Relaxed structures: Pm-3m ZrIr3(110) on Pnma NaMgF3(001)

2 cells of ZrIr3(110) on 1 of NaMgF3(001), with [1-10] along [100]; the film is strained by −2.4% and −4.2% in the plane and +2.5% along its normal. The learned potential PET-MAD placed the film on the substrate, for up to three pairs of terminations. DFT then relaxed up to 6 Å on each side of the interface, with the rest of the substrate held and the rest of the film rigid, and the same atoms of each slab alone.

The interface (42 F, 30 Ir, 14 Mg, 14 Na and 10 Zr atoms), relaxed in r2SCAN+rVV10:
110
Lattice="5.4421 0 0 0 7.5526 0 0 0 46.08" pbc="T T F"
F 1.721 0.077 6.834
F 1.722 3.705 6.836
F 5.167 5.665 7.161
Na 2.756 5.667 7.339
Na 2.773 1.891 7.606
F 5.143 1.89 7.754
Mg 0.093 3.841 7.787
Mg 0.093 7.49 7.786
F 3.807 4.049 8.744
F 3.809 7.284 8.745
F 0.989 4.088 9.456
F 0.989 7.242 9.455
F 2.502 1.889 9.86
Mg 2.701 0.003 10.375
Mg 2.701 3.776 10.374
Na 5.118 5.665 10.377
Na 0.245 1.887 10.451
F 2.881 5.666 10.863
F 4.317 0.378 11.453
F 4.317 3.399 11.451
F 1.62 0.381 11.998
F 1.62 3.396 11.998
F 0.173 5.664 12.537
Mg 0 0 13.046
Na 3.017 1.888 12.972
Mg 0 3.776 13.046
Na 2.425 5.664 13.12
F 5.269 1.888 13.555
F 3.822 4.157 14.095
F 3.822 7.172 14.095
F 1.101 4.157 14.632
F 1.101 7.172 14.632
F 2.548 1.888 15.172
Na 5.146 5.664 15.607
Mg 2.721 0 15.681
Mg 2.721 3.776 15.681
Na 0.296 1.888 15.755
F 2.894 5.664 16.19
F 4.341 0.381 16.729
F 4.341 3.396 16.729
F 1.62 0.381 17.267
F 1.62 3.396 17.267
F 0.173 5.664 17.806
Na 3.017 1.888 18.241
Mg 0 0 18.315
Mg 0 3.776 18.315
Na 2.425 5.664 18.389
F 5.269 1.888 18.824
F 3.812 4.156 19.347
F 3.812 7.173 19.347
F 1.113 4.142 19.919
F 1.113 7.187 19.919
F 2.576 1.888 20.506
Na 5.178 5.664 20.926
Na 0.296 1.887 21.018
Mg 2.752 3.784 20.967
Mg 2.752 7.545 20.967
F 2.885 5.664 21.481
F 4.454 0.26 21.917
F 4.455 3.515 21.917
F 1.697 0.33 22.625
F 1.698 3.445 22.625
F 0.256 5.664 23.263
Mg 0.026 0.017 23.586
Mg 0.026 3.758 23.586
Na 2.882 1.887 23.735
Na 2.476 5.663 23.7
F 5.261 1.887 23.909
F 3.741 4.007 24.474
F 3.741 7.32 24.474
Zr 3.807 3.802 26.602
Zr 3.808 7.525 26.602
Ir 1.072 3.806 26.691
Ir 1.072 7.522 26.691
Ir 2.42 1.887 27.911
Ir 5.172 1.887 27.942
Ir 2.422 5.663 27.983
Ir 5.174 5.664 28
Ir 3.798 0.012 29.409
Ir 3.798 3.763 29.409
Zr 1.077 0.014 29.519
Zr 1.077 3.76 29.519
Ir 2.446 1.887 30.896
Ir 5.152 1.887 30.896
Ir 2.443 5.663 30.887
Ir 5.155 5.664 30.885
Ir 1.08 -0.001 32.311
Ir 1.08 3.776 32.311
Zr 3.802 3.775 32.312
Zr 3.802 7.552 32.312
Ir 2.441 1.888 33.741
Ir 5.163 1.886 33.741
Ir 2.441 5.664 33.741
Ir 5.163 5.663 33.741
Zr 1.081 0 35.15
Zr 1.081 3.776 35.15
Ir 3.802 3.775 35.147
Ir 3.802 7.551 35.147
Ir 2.447 1.886 36.574
Ir 5.16 1.887 36.575
Ir 2.447 5.662 36.574
Ir 5.16 5.663 36.575
Zr 3.804 -0.001 38.009
Ir 1.083 3.775 38.011
Zr 3.804 3.775 38.009
Ir 1.083 7.552 38.011
Ir 2.419 1.887 39.296
Ir 5.193 1.884 39.296
Ir 2.419 5.664 39.296
Ir 5.193 5.66 39.296

The strained slab of Pm-3m ZrIr3(110) alone (30 Ir and 10 Zr atoms), relaxed in r2SCAN+rVV10:
40
Lattice="5.4421 0 0 0 7.5526 0 0 0 25.92" pbc="T T F"
Zr 3.857 0.001 6.634
Zr 3.857 3.777 6.634
Ir 1.136 0.001 6.708
Ir 1.136 3.777 6.708
Ir 2.486 1.889 7.956
Ir 5.229 1.889 7.957
Ir 2.486 5.665 7.956
Ir 5.229 5.665 7.957
Ir 3.857 0.001 9.373
Ir 3.857 3.777 9.374
Zr 1.137 0.001 9.498
Zr 1.137 3.777 9.498
Ir 2.504 1.889 10.884
Ir 5.211 1.889 10.883
Ir 2.504 5.665 10.884
Ir 5.211 5.665 10.883
Ir 1.136 0.001 12.303
Zr 3.858 0 12.303
Ir 1.136 3.777 12.303
Zr 3.858 3.777 12.303
Ir 2.497 1.889 13.732
Ir 5.219 1.888 13.733
Ir 2.497 5.665 13.732
Ir 5.219 5.664 13.733
Zr 1.137 0.001 15.142
Ir 3.858 0 15.139
Zr 1.137 3.778 15.142
Ir 3.858 3.776 15.139
Ir 2.503 1.887 16.566
Ir 5.216 1.888 16.567
Ir 2.503 5.663 16.566
Ir 5.216 5.665 16.567
Ir 1.139 0 18.003
Zr 3.86 0.001 18
Ir 1.139 3.777 18.003
Zr 3.86 3.777 18
Ir 2.475 1.889 19.288
Ir 5.25 1.885 19.288
Ir 2.475 5.665 19.288
Ir 5.25 5.662 19.288

The interface (42 F, 30 Ir, 14 Mg, 14 Na and 10 Zr atoms), relaxed in r2SCAN+rVV10:
110
Lattice="5.4421 0 0 0 7.5526 0 0 0 46.08" pbc="T T F"
F 1.721 0.077 6.846
F 1.722 3.705 6.848
F 5.167 5.665 7.172
Na 2.756 5.667 7.35
Na 2.773 1.891 7.617
F 5.143 1.89 7.766
Mg 0.093 3.841 7.798
Mg 0.093 7.49 7.798
F 3.807 4.049 8.755
F 3.809 7.284 8.757
F 0.989 4.088 9.467
F 0.989 7.242 9.467
F 2.502 1.889 9.871
Mg 2.701 0.003 10.386
Mg 2.701 3.776 10.386
Na 5.118 5.665 10.389
Na 0.245 1.887 10.463
F 2.881 5.666 10.874
F 4.317 0.378 11.464
F 4.317 3.399 11.463
F 1.62 0.381 12.009
F 1.62 3.396 12.009
F 0.173 5.664 12.549
Na 3.017 1.888 12.984
Mg 0 0 13.058
Mg 0 3.776 13.058
Na 2.425 5.664 13.132
F 5.269 1.888 13.567
F 3.822 4.157 14.106
F 3.822 7.172 14.106
F 1.101 4.157 14.644
F 1.101 7.172 14.644
F 2.548 1.888 15.183
Na 5.146 5.664 15.618
Mg 2.721 0 15.692
Mg 2.721 3.776 15.692
Na 0.296 1.888 15.766
F 2.894 5.664 16.201
F 4.341 0.381 16.741
F 4.341 3.396 16.741
F 1.62 0.381 17.278
F 1.62 3.396 17.278
F 0.173 5.664 17.818
Mg 0 0 18.327
Na 3.017 1.888 18.253
Mg 0 3.776 18.327
Na 2.425 5.664 18.401
F 5.269 1.888 18.836
F 3.802 4.146 19.365
F 3.802 7.184 19.364
F 1.097 4.156 19.931
F 1.097 7.174 19.931
F 2.523 1.889 20.513
Na 5.164 5.665 20.935
Mg 2.722 0 20.982
Na 0.28 1.89 21.016
Mg 2.722 3.779 20.983
F 2.898 5.666 21.491
F 4.411 0.312 21.924
F 4.411 3.468 21.925
F 1.623 0.268 22.632
F 1.623 3.512 22.632
F 0.14 5.667 23.342
Mg 5.349 0.033 23.587
Mg 5.349 3.749 23.588
Na 2.447 5.668 23.688
F 0.072 1.891 24.034
Na 2.554 1.892 23.98
F 3.609 3.902 24.44
F 3.609 7.434 24.44
Ir 1.108 3.822 26.596
Ir 3.778 3.81 26.575
Ir 1.108 7.527 26.596
Ir 3.778 7.539 26.575
Ir 2.415 1.898 27.907
Zr 5.143 1.898 27.883
Zr 5.146 5.674 27.938
Ir 2.419 5.675 27.966
Ir 3.797 0.019 29.34
Ir 3.797 3.777 29.34
Ir 1.073 0.018 29.363
Ir 1.073 3.779 29.363
Zr 2.425 1.898 30.797
Ir 5.139 1.898 30.768
Zr 2.426 5.675 30.796
Ir 5.137 5.675 30.776
Ir 1.058 0.011 32.206
Ir 3.779 0.01 32.206
Ir 1.058 3.787 32.206
Ir 3.779 3.786 32.206
Ir 2.417 1.899 33.635
Zr 5.139 1.898 33.635
Ir 2.417 5.675 33.635
Zr 5.139 5.675 33.635
Ir 1.05 0.01 35.049
Ir 1.05 3.786 35.049
Ir 3.788 0.009 35.051
Ir 3.788 3.785 35.051
Zr 2.418 1.899 36.466
Ir 5.141 1.897 36.532
Zr 2.418 5.675 36.466
Ir 5.141 5.674 36.532
Ir 3.784 0.008 37.944
Ir 3.784 3.784 37.944
Ir 1.055 0.007 37.951
Ir 1.055 3.784 37.951
Ir 2.42 1.897 39.217
Ir 2.42 5.674 39.217
Zr 5.138 1.897 39.302
Zr 5.138 5.673 39.302

The strained slab of Pm-3m ZrIr3(110) alone (30 Ir and 10 Zr atoms), relaxed in r2SCAN+rVV10:
40
Lattice="5.4421 0 0 0 7.5526 0 0 0 25.92" pbc="T T F"
Ir 0.985 0.015 6.596
Ir 3.683 0.016 6.596
Ir 0.985 3.792 6.596
Ir 3.683 3.793 6.596
Ir 2.334 1.904 7.942
Zr 5.055 1.904 7.901
Ir 2.334 5.68 7.943
Zr 5.055 5.68 7.901
Ir 0.973 0.016 9.342
Ir 3.695 0.016 9.342
Ir 0.973 3.792 9.342
Ir 3.695 3.792 9.342
Zr 2.334 1.904 10.786
Ir 5.055 1.904 10.764
Zr 2.334 5.68 10.786
Ir 5.055 5.68 10.764
Ir 0.973 0.016 12.191
Ir 3.695 0.015 12.191
Ir 0.973 3.793 12.191
Ir 3.695 3.791 12.191
Ir 2.333 1.905 13.619
Zr 5.054 1.904 13.62
Ir 2.333 5.681 13.619
Zr 5.054 5.68 13.62
Ir 0.965 0.015 15.034
Ir 3.704 0.015 15.036
Ir 0.965 3.792 15.034
Ir 3.704 3.791 15.036
Zr 2.333 1.904 16.45
Ir 5.056 1.903 16.516
Zr 2.333 5.681 16.45
Ir 5.056 5.679 16.516
Ir 0.97 0.013 17.936
Ir 3.7 0.013 17.928
Ir 0.97 3.789 17.936
Ir 3.7 3.79 17.928
Ir 2.335 1.903 19.202
Ir 2.335 5.679 19.202
Zr 5.053 1.903 19.287
Zr 5.053 5.679 19.287
